Relaxed structures from a DFT study of interstitial H at the Ga core of the 90° Shockley partial in GaAs (F-43m)

They can include metastable forms and reference structures, such as a clean host or a free molecule. Learned potentials proposed many of the starting structures, and made any amorphous part.

The defect in the dipole's cell (As288Ga288H, net moment 1 μB), relaxed in r2SCAN:
577
Lattice="19.6274 -19.6999 0.0151 21.968 19.6999 -0.0305 0 0 16.0337" pbc="T T T"
As 20.427 -16.829 0.022
Ga 22.714 -15.999 0.019
As 15.676 -13.538 0.02
As 22.617 -13.543 0.012
Ga 17.995 -12.716 0.019
As 10.981 -10.259 0.027
As 17.966 -10.254 0.012
Ga 20.285 -9.438 0.007
As 20.321 -6.978 0.004
Ga 15.702 -6.152 0.001
Ga 22.638 -6.154 -0.002
Ga 29.482 -6.226 0.009
Ga 8.593 -6.125 0.021
As 29.517 -3.787 -0.007
As 36.205 -3.764 0.008
As 8.499 -3.666 0.023
Ga 3.807 -2.868 0.022
Ga 18.199 -2.871 -0.004
As 18.55 -0.425 -0.006
Ga 1.108 0.412 0.034
As 35.439 2.814 0.015
As 21.151 2.874 -0.011
Ga 23.485 3.708 -0.013
Ga 37.744 3.7 0.003
Ga 16.674 3.77 -0.007
As 30.605 6.099 0.027
As 16.716 6.198 -0.002
As 23.588 6.163 -0.007
Ga 32.944 6.947 0.009
Ga 19.014 7.001 -0.007
Ga 25.92 6.973 -0.002
As 19.023 9.445 -0.001
As 25.95 9.435 -0.002
Ga 14.427 10.217 0.019
Ga 21.322 10.268 -0.007
Ga 28.276 10.255 0.012
As 21.279 12.721 -0.007
As 28.246 12.721 -0.002
Ga 16.674 13.495 -0.003
Ga 23.582 13.542 -0.009
As 23.472 15.997 -0.014
Ga 18.833 16.807 -0.009
As 3.451 -0.417 0.09
Ga 7.869 0.395 0.06
Ga 30.598 3.61 0.072
As 14.396 12.653 0.059
Ga 31.803 -3.01 0.16
Ga 14.274 0.665 0.16
As 32.284 -0.659 0.56
H 12.694 0.481 0.593
Ga 11.256 0.625 1.542
Ga 12.174 -6.067 1.949
As 12.233 -3.578 1.862
As 28.753 -0.48 1.943
As 34.678 -0.524 1.911
Ga 24.337 0.424 1.925
As 10.946 3.005 1.911
Ga 8.694 7.019 1.947
As 16.977 -16.824 2.027
Ga 19.277 -15.991 2.027
As 19.167 -13.537 2.02
As 26.041 -13.504 1.992
Ga 14.469 -12.752 2.026
Ga 21.47 -12.718 2.015
As 14.465 -10.266 2.015
As 21.435 -10.263 2.009
As 28.304 -10.253 1.985
Ga 30.615 -9.5 1.996
Ga 9.818 -9.398 2.034
Ga 16.799 -9.439 2.018
Ga 23.735 -9.436 2.006
As 30.607 -7.077 1.998
As 16.84 -6.969 2.02
As 23.762 -6.985 2.002
As 9.825 -6.904 2.021
Ga 19.177 -6.156 2.01
Ga 26.066 -6.177 1.995
As 5.022 -3.673 2.034
As 19.308 -3.694 2.012
As 26.156 -3.723 1.991
Ga 21.647 -2.859 1.996
Ga 28.46 -2.936 1.995
Ga 35.104 -2.921 2.023
Ga 14.676 -2.838 1.973
As 21.979 -0.411 1.979
Ga 17.533 0.419 2.03
Ga 39.28 0.42 1.993
As 4.234 2.871 2.01
As 17.726 2.875 2.001
As 24.644 2.871 1.98
Ga 34.171 3.55 2.026
Ga 20.034 3.707 1.997
Ga 27.021 3.663 1.988
Ga 6.483 3.757 1.97
Ga 13.227 3.813 1.988
As 27.094 6.135 1.996
As 34.104 6.06 2.006
As 13.267 6.232 1.995
As 20.132 6.16 1.998
Ga 29.443 6.936 2.038
Ga 15.574 6.99 2.005
Ga 22.443 6.99 1.998
As 15.578 9.424 2.018
As 22.474 9.447 1.999
As 29.464 9.426 2.015
Ga 17.868 10.25 2.004
Ga 24.789 10.271 2.001
As 17.826 12.696 2.004
As 24.76 12.731 1.999
Ga 20.112 13.528 1.998
Ga 27.078 13.566 2.005
As 20.001 15.977 1.99
Ga 22.28 16.814 1.988
As 21.969 19.271 1.996
Ga 32.886 -6.261 2.099
Ga 7.338 -2.795 2.068
As 15.234 -0.42 2.081
Ga 4.641 0.424 2.081
As 31.718 2.748 2.115
As 32.858 -3.834 2.183
As 7.028 -0.34 2.218
Ga 31.026 0.361 2.357
As 11.764 -0.392 3.716
Ga 11.163 -2.797 3.925
Ga 27.638 0.399 3.902
Ga 35.826 0.4 3.892
As 9.841 6.253 3.947
As 20.436 -16.826 4.031
Ga 22.724 -15.996 4.032
As 15.683 -13.54 4.025
As 22.615 -13.545 4.02
Ga 18 -12.718 4.022
Ga 24.904 -12.72 4.012
As 10.981 -10.267 4.032
As 17.972 -10.259 4.017
As 24.863 -10.275 4.007
Ga 27.157 -9.474 3.995
Ga 13.303 -9.395 4.011
Ga 20.289 -9.442 4.013
As 20.325 -6.984 4.009
As 27.157 -7.043 3.998
As 13.322 -6.903 3.989
Ga 29.466 -6.328 3.999
Ga 22.638 -6.155 4.004
Ga 15.678 -6.116 4.019
Ga 8.668 -6.015 4.033
As 29.465 -3.916 3.982
As 36.237 -3.752 4.022
As 22.757 -3.7 3.999
As 15.777 -3.644 4.028
As 8.684 -3.504 4.039
Ga 3.781 -2.879 4.028
Ga 18.164 -2.852 4.012
Ga 25.072 -2.878 3.992
As 3.445 -0.424 4.032
As 25.34 -0.425 3.972
As 38.182 -0.428 3.99
Ga 1.127 0.418 4.011
Ga 14.066 0.431 4.042
Ga 20.881 0.425 4.013
As 28.155 2.822 4.016
As 35.439 2.845 4.02
As 14.296 2.886 3.97
As 21.16 2.875 3.998
As 7.565 3 4.001
Ga 16.599 3.698 4.001
Ga 23.496 3.704 3.988
Ga 37.755 3.7 3.997
Ga 9.834 3.832 3.967
As 16.684 6.148 4.007
As 23.6 6.165 3.996
Ga 32.945 6.937 4.012
Ga 12.137 7.023 4.001
Ga 18.986 6.971 4.001
Ga 25.932 6.986 3.997
As 12.131 9.448 4.002
As 19.011 9.421 4.003
As 25.971 9.456 4
Ga 14.438 10.212 4.028
Ga 21.31 10.254 4.004
Ga 28.302 10.295 4.011
As 21.27 12.708 4.002
As 28.303 12.781 4.004
Ga 16.687 13.503 4.015
Ga 23.571 13.532 4.001
As 23.455 15.985 3.996
Ga 18.861 16.819 3.998
As 18.531 -0.408 4.073
Ga 30.586 3.591 4.111
As 30.602 6.085 4.066
As 14.42 12.639 4.059
Ga 31.682 -3.039 4.193
Ga 8.065 0.613 4.308
As 31.179 -0.636 4.704
Ga 10.292 0.61 5.374
As 28.877 -0.62 5.741
As 34.83 -0.465 5.928
As 10.941 2.931 5.919
As 16.968 -16.825 6.037
Ga 19.273 -15.996 6.037
As 19.163 -13.54 6.03
As 26.041 -13.501 6.03
Ga 14.509 -12.705 6.026
Ga 21.468 -12.722 6.027
As 21.431 -10.266 6.02
As 28.307 -10.251 6
As 14.484 -10.235 6.012
Ga 30.611 -9.476 6.022
Ga 9.818 -9.4 6.034
Ga 16.814 -9.426 6.018
Ga 23.732 -9.442 6.01
As 16.851 -6.964 6.01
As 23.756 -6.993 6.009
As 30.606 -7.048 6.026
As 9.825 -6.906 6.035
Ga 19.185 -6.154 6.011
Ga 26.061 -6.199 6.004
Ga 12.171 -6.062 6.014
As 26.134 -3.754 6
As 4.997 -3.702 6.024
As 19.313 -3.698 6.005
As 12.225 -3.571 6.015
Ga 28.436 -3.02 5.967
Ga 21.65 -2.864 6.003
Ga 35.09 -2.928 6.012
Ga 7.299 -2.814 6.028
As 21.982 -0.417 6.01
Ga 24.298 0.439 5.989
Ga 39.314 0.423 5.981
As 4.228 2.877 6.025
As 17.702 2.868 6.008
As 24.625 2.883 6.001
Ga 13.229 3.729 5.983
Ga 20.022 3.694 5.999
Ga 26.985 3.697 5.99
Ga 34.25 3.686 6.038
Ga 6.488 3.759 6.032
As 13.259 6.172 5.989
As 20.125 6.152 6.004
As 27.081 6.158 6.008
As 34.157 6.151 6.019
Ga 8.701 7.015 5.971
Ga 15.558 6.971 6.013
Ga 22.439 6.978 6
Ga 29.428 6.965 6.041
As 15.574 9.41 6.028
As 22.47 9.435 6.005
As 29.458 9.444 6.022
Ga 17.869 10.232 6.008
Ga 24.786 10.256 6.005
As 17.837 12.675 6.007
As 24.75 12.714 6.004
Ga 20.119 13.529 6.009
Ga 27.065 13.543 6.003
As 20.013 15.982 6.004
Ga 22.294 16.822 6.006
As 22.022 19.284 6.006
Ga 32.903 -6.276 6.076
As 32.873 -3.845 6.139
Ga 14.636 -2.784 6.052
As 6.748 -0.403 6.108
Ga 4.466 0.414 6.07
Ga 17.328 0.425 6.063
As 31.921 2.815 6.132
As 14.929 -0.331 6.186
Ga 32.585 0.428 6.401
As 10.19 -0.39 7.662
Ga 10.809 -2.78 7.922
As 25.503 -0.421 7.922
Ga 27.898 0.414 7.865
Ga 35.933 0.381 7.909
Ga 9.866 3.779 7.938
As 20.434 -16.826 8.044
Ga 22.72 -15.995 8.041
As 15.679 -13.533 8.036
As 22.623 -13.538 8.031
Ga 17.999 -12.712 8.035
Ga 24.902 -12.677 8.022
As 10.98 -10.254 8.043
As 17.968 -10.251 8.027
As 24.877 -10.234 8.016
Ga 13.313 -9.419 8.02
Ga 20.287 -9.436 8.023
Ga 27.18 -9.431 8.004
As 20.323 -6.976 8.019
As 27.201 -6.986 8.01
As 13.352 -6.944 7.996
Ga 22.64 -6.153 8.014
Ga 29.507 -6.198 8.023
Ga 8.593 -6.121 8.04
Ga 15.7 -6.142 8.016
As 36.227 -3.788 8.006
As 8.5 -3.663 8.043
As 15.828 -3.683 8.007
As 22.764 -3.693 8.008
As 29.566 -3.743 8.011
Ga 3.811 -2.869 8.045
Ga 18.188 -2.868 8.011
Ga 25.085 -2.862 7.996
As 18.534 -0.423 8.007
As 38.237 -0.435 7.992
Ga 20.856 0.426 7.992
As 35.449 2.822 8.031
As 7.627 2.88 8.008
As 21.146 2.874 8.006
As 28.192 2.854 7.969
As 14.365 3.002 8.006
Ga 23.48 3.71 8.003
Ga 37.758 3.707 8.019
Ga 16.646 3.76 8.011
As 30.605 6.101 8.04
As 9.839 6.21 7.964
As 16.714 6.192 8.016
As 23.585 6.164 8.01
Ga 12.136 6.989 7.99
Ga 19.008 6.999 8.01
Ga 25.918 6.974 8.015
Ga 32.942 6.955 8.02
As 12.133 9.416 7.997
As 19.023 9.444 8.017
As 25.949 9.436 8.015
Ga 14.43 10.213 8.033
Ga 21.323 10.266 8.012
Ga 28.275 10.257 8.026
As 21.282 12.718 8.014
As 28.246 12.722 8.015
Ga 16.688 13.473 8.006
Ga 23.584 13.541 8.012
As 23.477 15.995 8.01
Ga 18.851 16.8 8.007
As 3.467 -0.417 8.12
Ga 1.132 0.417 8.072
Ga 7.899 0.4 8.091
Ga 30.6 3.612 8.081
As 14.404 12.648 8.07
Ga 31.879 -3.015 8.201
Ga 13.884 0.622 8.278
As 32.439 -0.626 8.696
Ga 11.644 0.615 9.329
As 34.711 -0.612 9.782
As 12.239 -3.566 9.874
As 28.777 -0.474 9.933
Ga 24.337 0.427 9.935
As 10.972 2.936 9.917
As 16.981 -16.819 10.045
Ga 19.283 -15.987 10.046
As 19.167 -13.534 10.037
As 26.044 -13.506 10.01
Ga 14.47 -12.749 10.041
Ga 21.471 -12.715 10.032
As 14.465 -10.263 10.032
As 21.437 -10.26 10.025
As 28.304 -10.255 10.003
Ga 30.613 -9.505 10.011
Ga 16.799 -9.438 10.033
Ga 23.737 -9.432 10.022
As 30.604 -7.081 10.015
As 16.839 -6.968 10.032
As 23.766 -6.981 10.017
As 9.828 -6.898 10.038
Ga 19.176 -6.156 10.024
Ga 26.071 -6.172 10.01
Ga 12.175 -6.052 9.966
As 19.306 -3.695 10.023
As 26.164 -3.716 10.002
Ga 35.105 -3.029 10.026
Ga 21.644 -2.858 10.008
Ga 28.47 -2.931 10.01
Ga 14.681 -2.811 9.99
As 21.982 -0.411 9.985
Ga 17.506 0.418 10.035
Ga 39.27 0.426 10.016
As 4.238 2.871 10.029
As 17.723 2.874 10.013
As 24.643 2.873 9.994
Ga 34.157 3.565 10.029
Ga 20.028 3.706 10.014
Ga 27.02 3.665 10.003
Ga 6.488 3.755 9.985
Ga 13.212 3.83 9.977
As 27.093 6.136 10.011
As 34.101 6.07 10.017
As 13.273 6.245 10.013
As 20.131 6.16 10.015
Ga 29.442 6.942 10.05
Ga 8.699 7.016 9.962
Ga 15.578 6.993 10.019
Ga 22.442 6.99 10.016
As 15.582 9.425 10.034
As 22.474 9.446 10.018
As 29.464 9.43 10.03
Ga 17.871 10.25 10.022
Ga 24.79 10.27 10.019
As 17.828 12.695 10.026
As 24.762 12.73 10.019
Ga 20.114 13.526 10.018
Ga 27.079 13.565 10.024
As 20.002 15.977 10.014
Ga 22.281 16.815 10.011
As 21.96 19.272 10.021
Ga 9.818 -9.392 10.05
Ga 32.891 -6.303 10.117
As 5.026 -3.673 10.055
Ga 7.343 -2.795 10.091
As 15.218 -0.401 10.055
Ga 4.654 0.424 10.105
As 31.708 2.767 10.135
As 32.854 -3.877 10.226
As 7.037 -0.341 10.238
Ga 31.031 0.383 10.41
As 11.757 -0.355 11.665
Ga 11.187 -2.749 11.934
Ga 27.654 0.395 11.908
Ga 35.683 0.403 11.949
Ga 9.853 3.809 11.941
As 20.436 -16.826 12.049
Ga 22.724 -15.996 12.047
As 15.673 -13.547 12.041
As 22.614 -13.545 12.036
Ga 17.994 -12.723 12.038
Ga 24.903 -12.721 12.026
As 10.981 -10.265 12.047
As 17.968 -10.262 12.033
As 24.861 -10.276 12.024
Ga 27.155 -9.476 12.01
Ga 13.303 -9.392 12.028
Ga 20.286 -9.444 12.029
As 20.324 -6.985 12.024
As 27.153 -7.045 12.014
As 13.322 -6.899 12.004
Ga 29.464 -6.335 12.018
Ga 22.637 -6.155 12.018
Ga 15.68 -6.12 12.033
Ga 8.673 -6.007 12.049
As 29.455 -3.922 11.998
As 15.783 -3.652 12.034
As 22.756 -3.699 12.01
Ga 3.781 -2.88 12.045
Ga 18.167 -2.856 12.026
Ga 25.071 -2.875 12.001
As 3.439 -0.425 12.048
As 25.348 -0.423 11.978
As 38.072 -0.431 11.958
Ga 1.118 0.417 12.033
Ga 14.057 0.414 12.024
Ga 20.898 0.424 12.022
As 28.154 2.823 12.03
As 14.295 2.879 11.962
As 21.164 2.876 12.011
As 35.413 2.851 12.023
As 7.575 2.997 12.014
Ga 16.592 3.695 12.009
Ga 23.499 3.705 12.005
Ga 37.748 3.693 12.009
As 16.685 6.146 12.022
As 9.845 6.237 11.958
As 23.602 6.165 12.013
Ga 32.943 6.939 12.03
Ga 12.135 7.023 12.012
Ga 18.986 6.972 12.018
Ga 25.935 6.985 12.014
As 12.128 9.446 12.019
As 19.01 9.422 12.023
As 25.973 9.455 12.018
Ga 14.438 10.199 12.046
Ga 21.31 10.254 12.022
Ga 28.304 10.297 12.027
As 21.269 12.708 12.023
As 28.308 12.782 12.021
Ga 16.682 13.494 12.038
Ga 23.571 13.531 12.019
As 23.454 15.985 12.016
Ga 18.841 16.817 12.011
As 36.222 -3.758 12.061
As 8.701 -3.497 12.055
As 18.557 -0.414 12.059
Ga 30.576 3.611 12.132
As 30.597 6.098 12.08
As 14.418 12.624 12.085
Ga 31.67 -3.048 12.224
Ga 8.066 0.61 12.323
As 31.146 -0.643 12.698
Ga 10.311 0.625 13.353
As 28.86 -0.634 13.761
As 10.941 2.937 13.928
As 16.954 -16.828 14.05
Ga 19.264 -16.002 14.05
As 19.156 -13.545 14.046
As 26.039 -13.504 14.044
Ga 14.505 -12.709 14.046
Ga 21.462 -12.726 14.042
As 21.426 -10.27 14.036
As 28.303 -10.259 14.014
As 14.483 -10.238 14.028
Ga 30.606 -9.484 14.039
Ga 16.813 -9.429 14.035
Ga 23.726 -9.446 14.025
As 30.597 -7.059 14.046
As 16.852 -6.968 14.026
As 23.748 -6.997 14.024
Ga 19.186 -6.156 14.028
Ga 26.053 -6.205 14.02
Ga 12.172 -6.058 14.029
As 26.117 -3.759 14.013
As 4.997 -3.705 14.04
As 19.318 -3.699 14.02
As 12.225 -3.563 14.028
Ga 28.418 -3.036 13.985
Ga 21.655 -2.864 14.018
Ga 35.056 -2.921 14.049
Ga 7.301 -2.821 14.035
As 34.749 -0.463 13.997
As 21.992 -0.417 14.024
Ga 24.312 0.436 14.005
Ga 39.232 0.414 13.982
As 4.228 2.876 14.039
As 17.71 2.872 14.017
As 24.628 2.881 14.017
Ga 13.225 3.73 13.956
Ga 20.03 3.696 14.014
Ga 26.988 3.693 14.01
Ga 6.488 3.758 14.037
As 34.153 6.146 14.034
As 13.259 6.173 14.002
As 20.129 6.153 14.02
As 27.083 6.156 14.026
Ga 8.7 7.007 13.975
Ga 15.559 6.97 14.025
Ga 22.443 6.979 14.017
As 15.573 9.408 14.049
As 22.471 9.436 14.022
As 29.459 9.446 14.04
Ga 17.866 10.236 14.028
Ga 24.787 10.255 14.022
As 17.829 12.682 14.034
As 24.751 12.713 14.02
Ga 20.111 13.534 14.024
Ga 27.066 13.541 14.018
As 19.999 15.989 14.019
Ga 22.281 16.825 14.018
As 21.967 19.284 14.003
Ga 9.82 -9.401 14.052
As 9.828 -6.906 14.05
Ga 32.892 -6.286 14.095
Ga 14.646 -2.822 14.066
As 6.739 -0.411 14.111
As 15.024 -0.372 14.116
Ga 4.46 0.413 14.082
Ga 17.403 0.424 14.051
As 31.9 2.829 14.141
Ga 34.233 3.68 14.065
Ga 29.428 6.967 14.062
As 32.849 -3.861 14.164
Ga 32.469 0.431 14.423
As 10.168 -0.399 15.673
Ga 10.812 -2.794 15.946
As 25.505 -0.424 15.945
Ga 27.904 0.407 15.895
Ga 9.845 3.791 15.926
Ga 24.896 -12.684 16.036
As 24.868 -10.244 16.032
Ga 13.313 -9.423 16.038
Ga 27.169 -9.447 16.018
As 27.181 -7.007 16.026
As 13.353 -6.946 16.011
As 15.837 -3.691 16.028
As 22.762 -3.694 16.027
Ga 25.083 -2.865 16.017
As 38.198 -0.434 16.014
Ga 20.872 0.425 16.013
Ga 35.87 0.354 16.018
As 28.193 2.849 15.99
As 7.616 2.877 16.021
As 14.367 3.054 16.012
As 9.834 6.217 15.978
Ga 12.135 6.985 16.004
As 12.132 9.412 16.015
